Relaxed structures from a DFT study of an O vacancy holding one H in amorphous InGaZnO4 of low density (5.24 g/cm³)

They can include metastable forms and reference structures, such as a clean host or a free molecule. Learned potentials proposed many of the starting structures, and made any amorphous part.

A periodic cell (Ga24HIn24O95Zn24, charge +1), relaxed in r2SCAN:
168
Lattice="13.4297 0 0 0 13.4297 0 0 0 13.4297" pbc="T T T"
In 11.487 0.286 0.026
In 7.836 5.36 0.022
Zn 4.325 5.901 0.103
O 8.869 9.797 0.164
O 5.412 10.188 0.201
O 6.953 1.876 0.299
O 12.517 2.426 0.766
O 11.378 7.944 0.754
O 9.982 1.585 1.005
Ga 9.596 11.288 1.088
O 1.922 0.036 1.245
O 1.919 2.933 1.39
O 8.531 6.536 1.519
In 9.559 8.294 1.621
O 8.086 3.793 1.674
O 3.468 5.33 1.696
Ga 4.787 10.842 1.732
O 5.025 12.776 1.735
In 13.218 8.128 1.775
O 12.436 13.169 1.764
Ga 6.711 2.624 2.03
In 0.514 1.314 2.057
Ga 3.481 3.545 2.189
O 8.548 12.272 2.199
In 11.148 2.842 2.341
O 10.651 10.417 2.326
O 3.103 10.65 2.272
Zn 9.267 0.552 2.487
O 1.655 7.747 2.564
Zn 2.882 12.584 2.575
O 5.112 2.966 2.8
Zn 12.373 11.531 2.823
Zn 8.87 5.129 2.877
O 6.223 10.674 2.877
O 7.477 1.253 3.023
O 10.771 4.705 3.026
O 13.425 9.875 3.019
In 6.632 12.748 3.092
Zn 2.021 9.497 3.334
In 2.329 6.005 3.368
O 12.041 7.314 3.41
O 8.663 8.585 3.472
O 0.395 4.949 3.627
O 12.707 2.236 3.657
O 1.717 1.557 3.871
O 10.107 1.511 3.952
O 2.907 3.951 3.957
Ga 12.086 5.564 4.001
Zn 9.657 10.267 3.966
Ga 1.103 3.293 4.256
Ga 6.643 9.753 4.367
O 3.062 12.581 4.438
O 12.106 12.615 4.52
O 8.003 5.518 4.568
O 6.205 8.008 4.587
Ga 11.749 0.971 4.709
Ga 7.948 7.335 4.67
In 12.67 8.703 4.805
Zn 8.199 1.365 4.907
Zn 4.614 3.25 4.868
O 3.39 6.528 5.05
O 8.106 10.698 5.129
O 6.637 13.168 5.13
O 2.908 9.329 5.165
Ga 2.614 0.716 5.255
Zn 4.466 8.119 5.434
O 11 9.849 5.353
O 6.68 2.587 5.488
Zn 3.607 11.134 5.489
O 4.189 1.538 5.709
O 5.472 10.499 5.695
O 11.824 5.57 5.839
O 0.331 10.178 5.884
O 0.961 3.635 6.041
O 0.577 7.512 5.979
In 7.518 4.295 6.219
O 8.683 7.896 6.247
In 12.191 11.492 6.268
Ga 6.814 11.66 6.277
Ga 5.827 1.037 6.395
O 11.809 1.407 6.512
Ga 1.61 9.013 6.491
O 4.77 4.381 6.606
O 1.526 0.717 6.725
O 8.565 0.77 6.697
In 0.303 5.538 6.732
Ga 3.567 5.778 6.693
In 9.456 9.813 6.842
O 9.381 3.728 6.952
Zn 10.011 1.954 7.192
In 0.174 2.26 7.331
Zn 10.935 4.691 7.35
O 4.537 7.339 7.363
O 2.99 11.56 7.363
O 10.398 11.641 7.37
O 5.801 12.759 7.48
O 7.19 5.619 7.779
O 2.126 5.65 7.816
O 7.825 10.937 7.781
In 8.896 6.899 8.037
O 12.671 4.075 8.128
O 13.021 11.998 8.078
O 5.825 1.783 8.157
O 2.074 8.85 8.236
Ga 4.563 11.599 8.229
In 8.929 12.822 8.171
Zn 4.98 3.477 8.263
Ga 5.987 6.877 8.347
In 1.486 12.731 8.265
O 10.1 8.621 8.441
Zn 11.975 0.035 8.561
O 5.243 10.006 8.802
O 10.318 0.852 8.94
Zn 1.4 7.158 8.901
O 13.01 6.688 9.036
O 7.369 7.99 9.023
O 0.136 1.133 9.065
O 10.224 5.768 9.171
Ga 5.849 0.475 9.432
In 3.77 8.639 9.417
In 7.195 10.028 9.59
In 11.359 7.735 9.704
O 7.517 12.972 9.726
O 4.476 12.663 9.761
O 4.661 3.973 10.012
O 5.178 6.956 10.039
In 12.665 4.865 10.062
O 1.69 12.548 10.355
Zn 3.746 5.61 10.528
O 2.507 7.158 10.484
Zn 10.54 1.774 10.587
H 8.777 10.456 10.686
O 11.059 3.651 10.799
Zn 0.551 0.712 10.886
Zn 6.957 7.292 10.943
Ga 3.275 11.93 11.024
Ga 9.872 5.152 11.134
O 3.524 10.055 11.12
O 6.086 1.272 11.171
Ga 7.737 0.221 11.42
O 11.448 6.287 11.445
O 11.419 9.029 11.361
O 6.442 9.157 11.483
O 8.428 6.308 11.57
O 12.122 1.063 11.657
O 9.114 1.294 11.838
O 0.179 4.27 11.781
In 5.1 3.216 11.912
Zn 10.098 10.299 11.911
O 1.608 1.658 12.149
O 3.352 4.68 12.233
Zn 2.039 7.605 12.316
Ga 4.691 9.196 12.301
Zn 12.279 2.993 12.364
Ga 12.031 7.698 12.516
O 9.219 4.035 12.609
O 7.136 12.411 12.625
O 3.739 12.736 12.584
In 1.754 3.622 12.883
O 5.92 4.891 12.939
O 3.872 7.696 12.912
Zn 7.18 10.469 12.886
O 10.442 11.934 13.016
O 0.358 7.762 13.104
Ga 2.744 0.745 13.223
In 5.562 0.232 13.28
Ga 8.713 2.413 13.321
O 4.212 1.924 13.353

A periodic cell (Ga24HIn24O95Zn24, charge +1), relaxed in HSE06:
168
Lattice="13.4297 0 0 0 13.4297 0 0 0 13.4297" pbc="T T T"
In 11.505 0.285 0.043
Zn 4.311 5.903 0.102
O 8.871 9.812 0.171
O 5.435 10.163 0.214
O 6.98 1.831 0.327
O 12.536 2.443 0.786
O 11.359 7.965 0.764
O 10.01 1.601 1.008
Ga 9.592 11.299 1.104
O 1.947 0.063 1.252
O 1.942 2.935 1.369
O 8.504 6.522 1.468
In 9.515 8.272 1.573
O 8.066 3.791 1.659
O 3.477 5.337 1.709
Ga 4.814 10.844 1.731
O 5.054 12.771 1.728
In 13.204 8.139 1.78
O 12.477 13.177 1.755
Ga 6.708 2.614 2.032
In 0.531 1.325 2.056
O 8.52 12.317 2.147
Ga 3.484 3.555 2.19
O 3.131 10.641 2.262
In 11.173 2.838 2.354
O 10.647 10.472 2.351
Zn 9.253 0.585 2.48
O 1.638 7.736 2.549
Zn 2.88 12.562 2.572
O 5.113 2.979 2.793
Zn 8.866 5.132 2.847
Zn 12.368 11.543 2.834
O 6.225 10.685 2.903
O 7.472 1.264 3.048
O 10.774 4.697 3.018
O 13.424 9.868 3.02
In 6.644 12.756 3.092
In 2.311 5.998 3.348
Zn 2.031 9.484 3.308
O 12.073 7.308 3.418
O 8.724 8.528 3.455
O 0.392 4.939 3.623
O 12.714 2.226 3.66
O 1.708 1.561 3.88
O 2.896 3.95 3.947
O 10.123 1.503 3.953
Ga 12.086 5.559 3.996
Zn 9.672 10.202 3.982
Ga 1.103 3.293 4.262
Ga 6.611 9.773 4.402
O 3.009 12.564 4.443
O 12.117 12.614 4.546
O 8.02 5.524 4.56
O 6.221 8.019 4.585
Ga 11.759 0.969 4.718
Ga 7.963 7.34 4.674
In 12.677 8.699 4.807
Zn 8.206 1.351 4.926
Zn 4.603 3.252 4.871
O 3.351 6.515 5.034
O 8.108 10.664 5.141
O 6.663 13.163 5.13
O 2.908 9.321 5.158
Ga 2.612 0.712 5.251
Zn 4.455 8.08 5.402
O 11.009 9.825 5.381
O 6.705 2.591 5.526
Zn 3.59 11.132 5.503
O 4.212 1.51 5.655
O 5.47 10.527 5.715
O 11.836 5.557 5.832
O 0.326 10.163 5.889
O 0.954 3.638 6.043
O 0.558 7.512 6.001
In 7.581 4.29 6.204
O 8.703 7.889 6.253
In 12.194 11.474 6.274
Ga 6.834 11.666 6.286
Ga 5.827 1.034 6.391
O 11.838 1.421 6.516
Ga 1.611 9.003 6.483
O 4.697 4.36 6.608
O 8.614 0.734 6.697
In 0.303 5.531 6.721
Ga 3.535 5.774 6.68
O 1.577 0.757 6.759
In 9.464 9.804 6.863
O 9.411 3.717 6.963
Zn 10.031 1.938 7.207
In 0.191 2.271 7.343
O 4.536 7.313 7.32
Zn 10.954 4.699 7.362
O 3.006 11.577 7.379
O 10.416 11.613 7.399
O 5.814 12.76 7.474
O 7.186 5.619 7.737
O 2.1 5.67 7.811
O 7.836 10.939 7.792
In 8.876 6.902 8.045
O 13.049 12.02 8.049
O 5.789 1.773 8.149
O 12.694 4.095 8.146
O 2.094 8.848 8.222
Ga 4.583 11.604 8.229
In 8.957 12.81 8.184
Zn 4.924 3.452 8.255
Ga 5.967 6.856 8.316
In 1.504 12.744 8.26
O 10.058 8.623 8.48
Zn 12.002 0.047 8.557
O 5.236 10.003 8.811
Zn 1.379 7.179 8.899
O 10.338 0.839 8.954
O 7.337 7.969 9.007
O 0.147 1.151 9.068
O 12.995 6.711 9.105
O 10.211 5.782 9.163
Ga 5.858 0.485 9.432
In 3.76 8.65 9.431
In 7.188 9.993 9.574
In 11.331 7.735 9.719
O 7.54 13.03 9.707
O 4.501 12.658 9.765
O 4.604 3.962 10.004
O 5.148 6.945 9.999
In 12.653 4.877 10.078
O 1.711 12.559 10.341
Zn 3.711 5.615 10.521
O 2.492 7.187 10.484
Zn 10.543 1.768 10.603
H 8.718 10.463 10.692
O 11.051 3.662 10.798
Zn 0.566 0.723 10.887
Zn 6.922 7.273 10.925
Ga 3.289 11.94 11.021
Ga 9.857 5.148 11.137
O 3.533 10.064 11.129
O 6.091 1.296 11.162
Ga 7.732 0.245 11.411
O 11.412 9.029 11.365
O 8.386 6.268 11.545
O 11.411 6.297 11.462
O 6.425 9.138 11.474
O 12.129 1.07 11.685
O 9.116 1.292 11.849
O 0.17 4.273 11.785
In 5.065 3.223 11.887
Zn 10.129 10.321 11.933
O 1.631 1.667 12.144
O 3.326 4.688 12.234
Zn 2.02 7.637 12.315
Ga 4.689 9.197 12.313
Zn 12.272 3.001 12.38
Ga 12.013 7.702 12.528
O 9.206 4.025 12.606
O 7.113 12.413 12.58
O 3.746 12.749 12.578
In 1.742 3.622 12.874
O 5.899 4.877 12.915
O 3.858 7.704 12.912
Zn 7.182 10.472 12.85
O 10.456 11.943 13.039
O 0.334 7.779 13.115
Ga 2.761 0.759 13.225
In 5.571 0.232 13.275
O 4.237 1.922 13.33
Ga 8.719 2.405 13.331
In 7.809 5.329 13.427

A periodic cell (Ga24HIn24O95Zn24, net moment 1 μB), relaxed in r2SCAN:
168
Lattice="13.4297 0 0 0 13.4297 0 0 0 13.4297" pbc="T T T"
O 3.949 2.48 0.049
In 11.538 0.354 0.086
Zn 4.321 5.995 0.126
O 5.413 10.32 0.091
O 8.977 9.768 0.162
O 6.935 1.783 0.327
O 11.418 8.018 0.722
O 12.45 2.388 0.752
O 9.927 1.594 0.998
Ga 9.591 11.251 1.175
O 2.06 0.168 1.252
O 8.583 6.476 1.398
O 1.742 3.107 1.475
In 9.602 8.218 1.604
Ga 4.801 10.923 1.647
O 5.154 12.828 1.581
O 7.894 3.885 1.703
O 3.632 5.276 1.729
In 13.274 8.078 1.743
O 12.552 13.177 1.783
In 0.547 1.36 2.039
Ga 6.675 2.58 2.045
Ga 3.507 3.453 2.073
O 3.12 10.69 2.206
O 8.52 12.291 2.181
In 11.116 2.839 2.349
O 10.671 10.423 2.409
Zn 9.278 0.544 2.502
O 1.708 7.711 2.547
Zn 2.832 12.584 2.588
O 5.058 2.79 2.821
O 6.196 10.677 2.833
Zn 12.403 11.528 2.821
Zn 8.811 5.145 2.858
O 7.513 1.269 3.044
O 10.735 4.718 2.994
O 0.036 9.852 2.963
In 6.621 12.765 3.065
In 2.376 5.936 3.309
Zn 2.074 9.481 3.267
O 12.04 7.308 3.359
O 8.722 8.483 3.453
O 12.718 2.271 3.644
O 0.396 4.972 3.666
O 1.703 1.523 3.888
O 10.149 1.506 3.925
O 2.914 3.899 3.904
Ga 12.069 5.561 3.971
Zn 9.657 10.173 4.007
Ga 1.112 3.286 4.231
Ga 6.58 9.754 4.332
O 3.057 12.554 4.436
O 12.121 12.602 4.521
O 7.988 5.503 4.581
O 6.199 7.996 4.556
Ga 11.79 0.967 4.682
Ga 7.942 7.322 4.689
In 12.67 8.714 4.744
Zn 8.132 1.328 4.916
Zn 4.544 3.188 4.877
O 3.347 6.489 5.035
O 2.915 9.319 5.123
O 8.083 10.642 5.079
O 6.636 13.166 5.095
Ga 2.592 0.68 5.267
Zn 4.445 8.066 5.402
O 11.003 9.8 5.403
O 6.613 2.558 5.536
Zn 3.599 11.122 5.522
O 5.458 10.502 5.66
O 4.151 1.497 5.785
O 11.793 5.562 5.808
O 0.343 10.203 5.806
O 0.978 3.619 6.031
O 0.53 7.521 5.955
In 7.515 4.247 6.218
Ga 6.819 11.649 6.226
O 8.688 7.874 6.264
In 12.194 11.479 6.271
Ga 1.591 9.007 6.425
Ga 5.793 1.025 6.482
O 11.829 1.395 6.486
O 1.472 0.684 6.709
O 8.592 0.775 6.67
O 4.627 4.309 6.679
In 0.28 5.522 6.671
Ga 3.491 5.75 6.69
O 9.38 3.697 6.934
In 9.445 9.793 6.884
Zn 10.049 1.935 7.175
In 0.168 2.254 7.326
Zn 10.91 4.698 7.33
O 4.479 7.309 7.307
O 10.403 11.626 7.371
O 3.047 11.651 7.38
O 5.864 12.763 7.44
O 7.81 10.93 7.731
O 7.126 5.565 7.753
O 2.043 5.688 7.817
O 12.645 4.066 8.101
In 8.812 6.87 8.06
O 13.038 11.955 8.095
In 8.902 12.809 8.129
O 2.017 8.904 8.175
O 5.794 1.787 8.262
Zn 4.792 3.408 8.343
Ga 5.891 6.809 8.313
Ga 4.624 11.668 8.252
In 1.491 12.733 8.274
O 9.964 8.626 8.554
Zn 11.991 13.421 8.575
O 5.162 9.975 8.701
O 10.345 0.829 8.912
Zn 1.304 7.234 8.858
O 12.941 6.686 9.045
O 7.257 7.901 9.009
O 0.145 1.121 9.067
O 10.173 5.72 9.138
In 3.685 8.699 9.412
Ga 5.973 0.58 9.642
In 7.08 9.938 9.557
In 11.281 7.693 9.724
O 4.649 12.662 9.816
O 7.626 13.132 9.755
In 12.643 4.839 10.043
O 5.083 6.858 9.992
O 4.311 3.893 10.094
O 2.441 7.287 10.415
O 1.789 12.623 10.355
Zn 3.587 5.642 10.475
Zn 10.592 1.712 10.579
O 11.033 3.606 10.796
H 9.628 11.619 10.85
Zn 0.627 0.763 10.894
Zn 6.836 7.123 10.942
Ga 3.372 12.024 11.035
Ga 9.797 5.05 11.072
O 3.571 10.158 11.105
O 5.879 1.378 11.307
Ga 8.574 12.786 11.324
O 11.375 6.23 11.438
O 11.505 8.983 11.376
O 8.39 6.206 11.526
O 6.38 8.945 11.543
O 12.186 1.026 11.659
O 0.205 4.19 11.702
O 9.277 0.971 11.846
In 5.139 3.229 11.892
Zn 10.486 10.379 12.09
O 1.653 1.694 12.186
Zn 12.345 2.949 12.335
O 2.892 5.296 12.297
Ga 4.632 9.209 12.31
O 8.967 3.814 12.426
Zn 2.055 7.216 12.353
Ga 12.056 7.586 12.513
O 3.882 12.945 12.544
O 7.388 12.168 12.562
O 5.835 5 12.759
Zn 7.239 10.213 12.844
In 1.824 3.673 12.892
O 3.816 7.789 13.029
In 5.865 0.066 13.063
Ga 8.662 2.155 13.143
O 0.356 7.55 13.126
O 10.592 11.938 13.224
Ga 2.9 0.906 13.257
In 7.784 5.243 13.412

A periodic cell (Ga24HIn24O95Zn24, net moment 1 μB), relaxed in HSE06:
168
Lattice="13.4297 0 0 0 13.4297 0 0 0 13.4297" pbc="T T T"
O 3.967 2.473 0.039
In 11.563 0.354 0.105
Zn 4.303 5.991 0.127
O 5.424 10.281 0.123
O 8.972 9.785 0.172
O 6.955 1.762 0.341
O 11.389 7.997 0.746
O 12.46 2.391 0.77
O 9.95 1.604 0.987
Ga 9.604 11.26 1.179
O 2.072 0.185 1.261
O 1.758 3.097 1.45
O 8.537 6.464 1.362
In 9.543 8.197 1.547
O 5.185 12.824 1.574
O 7.876 3.883 1.692
O 3.624 5.279 1.737
Ga 4.814 10.934 1.654
In 13.254 8.081 1.753
O 12.589 13.18 1.78
In 0.56 1.369 2.044
Ga 6.672 2.576 2.044
Ga 3.506 3.461 2.073
O 8.51 12.323 2.13
O 3.134 10.685 2.205
In 11.135 2.832 2.361
O 10.677 10.479 2.43
Zn 9.267 0.572 2.485
O 1.691 7.692 2.531
Zn 2.793 12.557 2.597
O 5.06 2.81 2.815
Zn 8.807 5.142 2.834
Zn 12.404 11.536 2.838
O 6.192 10.69 2.854
O 10.738 4.707 2.987
O 0.034 9.839 2.971
O 7.51 1.277 3.055
In 6.643 12.766 3.056
Zn 2.078 9.46 3.247
In 2.355 5.925 3.295
O 12.073 7.296 3.378
O 8.77 8.437 3.433
O 12.727 2.263 3.646
O 0.392 4.955 3.659
O 1.69 1.521 3.903
O 10.173 1.495 3.913
O 2.9 3.892 3.892
Ga 12.069 5.551 3.97
Zn 9.672 10.121 4.008
Ga 1.109 3.282 4.24
Ga 6.562 9.767 4.349
O 6.212 8.004 4.538
O 2.988 12.532 4.451
O 8.002 5.507 4.576
O 12.144 12.604 4.55
Ga 11.802 0.966 4.691
Ga 7.952 7.326 4.685
In 12.674 8.704 4.754
Zn 8.127 1.314 4.929
Zn 4.529 3.191 4.877
O 3.322 6.467 5.016
O 2.913 9.305 5.118
O 8.086 10.617 5.075
O 6.656 13.16 5.085
Ga 2.589 0.676 5.271
Zn 4.44 8.029 5.365
O 11.01 9.781 5.418
Zn 3.586 11.113 5.532
O 6.644 2.559 5.581
O 4.175 1.471 5.731
O 5.457 10.52 5.669
O 11.806 5.545 5.805
O 0.334 10.18 5.821
O 0.968 3.619 6.035
O 0.518 7.514 5.972
In 7.567 4.249 6.211
Ga 6.833 11.654 6.22
O 8.694 7.874 6.262
In 12.198 11.459 6.278
Ga 1.594 8.991 6.422
Ga 5.789 1.026 6.483
O 11.856 1.415 6.487
O 8.649 0.73 6.654
O 4.573 4.283 6.68
In 0.284 5.514 6.661
Ga 3.478 5.745 6.677
O 1.532 0.733 6.758
O 9.404 3.689 6.948
In 9.452 9.786 6.891
Zn 10.064 1.921 7.182
In 0.18 2.266 7.342
Zn 10.928 4.703 7.345
O 4.497 7.279 7.256
O 10.425 11.595 7.399
O 3.053 11.659 7.394
O 5.866 12.763 7.423
O 7.133 5.578 7.719
O 7.822 10.937 7.72
O 2.031 5.7 7.802
O 12.668 4.087 8.122
In 8.806 6.881 8.06
O 13.065 11.976 8.07
In 8.929 12.794 8.13
O 2.038 8.892 8.166
Ga 4.635 11.674 8.248
O 5.76 1.774 8.265
Zn 4.752 3.389 8.345
Ga 5.889 6.811 8.288
In 1.506 12.744 8.275
O 9.971 8.614 8.549
Zn 12.013 0 8.575
O 5.15 9.979 8.714
O 10.357 0.814 8.922
Zn 1.303 7.235 8.863
O 7.249 7.904 8.993
O 0.145 1.137 9.074
O 10.162 5.739 9.135
O 12.942 6.705 9.124
In 3.671 8.724 9.437
In 7.072 9.939 9.544
Ga 5.976 0.584 9.646
In 11.268 7.697 9.74
O 7.637 13.153 9.73
O 4.66 12.662 9.813
O 5.072 6.868 9.957
O 4.289 3.898 10.098
In 12.632 4.849 10.062
O 1.802 12.631 10.348
O 2.441 7.311 10.422
Zn 3.587 5.66 10.49
Zn 10.59 1.711 10.588
O 11.021 3.619 10.794
H 9.622 11.634 10.845
Zn 0.634 0.772 10.898
Zn 6.825 7.138 10.921
Ga 3.382 12.036 11.036
Ga 9.786 5.057 11.077
O 3.577 10.171 11.123
O 5.885 1.388 11.306
Ga 8.549 12.805 11.311
O 11.486 8.987 11.385
O 8.351 6.175 11.512
O 11.341 6.244 11.457
O 6.365 8.947 11.541
O 12.184 1.035 11.684
O 0.187 4.191 11.713
O 9.257 0.979 11.837
In 5.116 3.224 11.875
Zn 10.495 10.421 12.068
O 1.674 1.705 12.178
O 2.862 5.303 12.302
Ga 4.631 9.209 12.327
Zn 12.327 2.957 12.353
O 8.966 3.813 12.432
Zn 2.034 7.237 12.36
Ga 12.03 7.598 12.53
O 7.353 12.173 12.521
O 3.89 12.963 12.54
O 5.812 4.977 12.755
Zn 7.233 10.223 12.829
In 1.813 3.675 12.881
O 3.807 7.789 13.023
In 5.866 0.081 13.064
Ga 8.67 2.155 13.146
O 0.327 7.579 13.137
O 10.609 11.951 13.233
Ga 2.905 0.918 13.264
In 7.754 5.216 13.394

A periodic cell (Ga24HIn24O95Zn24, charge -1), relaxed in r2SCAN:
168
Lattice="13.4297 0 0 0 13.4297 0 0 0 13.4297" pbc="T T T"
Zn 4.22 5.968 0.031
In 11.491 0.368 0.087
In 7.696 5.242 0.113
O 5.354 10.287 0.132
O 4.047 2.354 0.213
O 7.006 1.799 0.399
O 8.712 9.75 0.397
O 11.328 7.896 0.702
O 12.447 2.398 0.758
O 9.937 1.588 1.112
Ga 9.525 11.256 1.064
O 2.042 0.109 1.3
O 1.727 3.055 1.489
O 8.504 6.5 1.487
O 3.576 5.212 1.637
In 9.523 8.251 1.599
O 5.224 12.858 1.59
In 13.201 8.127 1.695
Ga 4.796 10.99 1.661
O 12.553 13.146 1.727
O 7.806 3.931 1.839
In 0.532 1.322 2.045
Ga 3.541 3.381 2.022
Ga 6.696 2.533 2.122
O 3.111 10.695 2.213
O 10.731 10.471 2.26
In 11.123 2.843 2.382
O 8.619 12.166 2.411
O 1.665 7.682 2.458
Zn 9.341 0.457 2.571
Zn 2.762 12.547 2.683
Zn 12.395 11.515 2.789
O 5.074 2.771 2.878
Zn 8.836 5.167 2.913
O 6.14 10.691 2.897
O 10.76 4.732 2.998
O 0.052 9.847 2.964
O 7.576 1.235 3.087
In 6.67 12.746 3.096
In 2.376 5.909 3.238
Zn 2.091 9.428 3.23
O 12.081 7.325 3.362
O 8.823 8.533 3.517
O 12.749 2.254 3.636
O 0.426 4.942 3.615
O 1.723 1.479 3.913
O 2.932 3.88 3.862
Ga 12.123 5.571 3.935
Zn 9.684 10.324 3.892
O 10.188 1.488 3.978
Ga 1.153 3.263 4.211
Ga 6.625 9.777 4.367
O 3.091 12.534 4.509
O 12.195 12.6 4.502
O 6.274 8.008 4.553
Ga 11.837 0.957 4.697
O 8.087 5.554 4.659
Ga 8.03 7.373 4.727
Zn 4.593 3.166 4.841
In 12.69 8.729 4.756
O 3.377 6.501 4.946
Zn 8.198 1.291 4.968
O 2.953 9.321 5.095
O 8.131 10.675 5.093
O 6.64 13.156 5.13
Ga 2.65 0.687 5.303
Zn 4.498 8.07 5.347
O 11.028 9.889 5.34
O 6.697 2.526 5.561
Zn 3.671 11.108 5.593
O 5.516 10.474 5.737
O 4.204 1.509 5.826
O 11.884 5.565 5.763
O 0.372 10.186 5.844
O 1.006 3.587 6.013
O 0.562 7.52 5.987
In 7.571 4.236 6.227
O 8.754 7.946 6.312
In 12.239 11.508 6.277
Ga 6.871 11.661 6.279
Ga 1.651 8.998 6.415
Ga 5.857 1.008 6.514
O 11.897 1.352 6.496
O 4.742 4.312 6.564
Ga 3.592 5.741 6.589
O 8.635 0.687 6.716
In 0.342 5.491 6.675
O 1.551 0.676 6.76
In 9.474 9.886 6.838
O 9.449 3.635 6.863
Zn 10.091 1.879 7.167
Zn 10.938 4.716 7.224
O 4.585 7.275 7.217
In 0.216 2.228 7.344
O 10.465 11.677 7.423
O 3.134 11.605 7.472
O 5.903 12.758 7.483
O 2.166 5.646 7.746
O 7.204 5.557 7.764
O 7.853 10.956 7.767
O 12.687 4.032 8.085
In 8.84 6.933 8.088
O 13.11 11.941 8.103
Zn 4.883 3.383 8.229
O 2.169 8.869 8.15
O 5.885 1.768 8.29
Ga 5.937 6.778 8.305
Ga 4.722 11.663 8.347
In 1.562 12.718 8.318
In 8.922 12.808 8.282
O 10.014 8.829 8.65
Zn 12.034 13.385 8.607
O 10.425 5.876 8.803
Zn 1.472 7.188 8.777
O 10.418 0.859 8.912
O 5.306 10 8.864
O 13.131 6.62 9.033
O 0.191 1.103 9.098
O 7.277 7.844 9.082
In 11.449 7.649 9.51
In 3.793 8.705 9.462
Ga 6.053 0.618 9.743
In 7.242 9.906 9.706
O 4.362 3.933 9.921
O 5.043 6.853 9.94
O 4.702 12.678 9.893
O 7.691 13.173 9.921
In 12.592 4.816 10.011
Zn 3.537 5.607 10.381
O 2.451 7.267 10.447
O 1.82 12.611 10.4
Zn 9.723 9.928 10.515
Zn 10.56 1.734 10.572
H 9.828 11.887 10.628
O 10.96 3.652 10.799
Zn 0.645 0.757 10.931
Zn 6.783 7.032 11.003
O 11.323 8.988 11.131
Ga 3.408 12.017 11.083
O 3.522 10.123 11.156
O 5.763 1.492 11.352
Ga 9.873 5.051 11.449
O 11.372 6.251 11.41
O 8.361 6.091 11.563
O 6.27 8.809 11.636
Ga 8.785 12.796 11.579
O 12.177 1.061 11.666
O 0.147 4.207 11.718
O 9.201 1.177 11.834
In 4.88 3.334 11.875
O 1.712 1.659 12.221
O 3.172 4.816 12.171
Zn 1.904 7.642 12.249
Zn 12.276 2.961 12.351
Ga 11.879 7.776 12.417
Ga 4.581 9.163 12.382
O 7.344 12.179 12.555
O 3.9 12.904 12.61
O 5.833 5.071 12.708
Zn 7.175 10.21 12.808
In 1.704 3.633 12.932
O 9.247 3.94 12.866
O 0.223 7.848 12.998
O 3.647 7.759 13.03
In 5.882 0.157 13.059
O 10.105 12.312 13.128
Ga 2.928 0.863 13.338
Ga 8.717 2.216 13.266
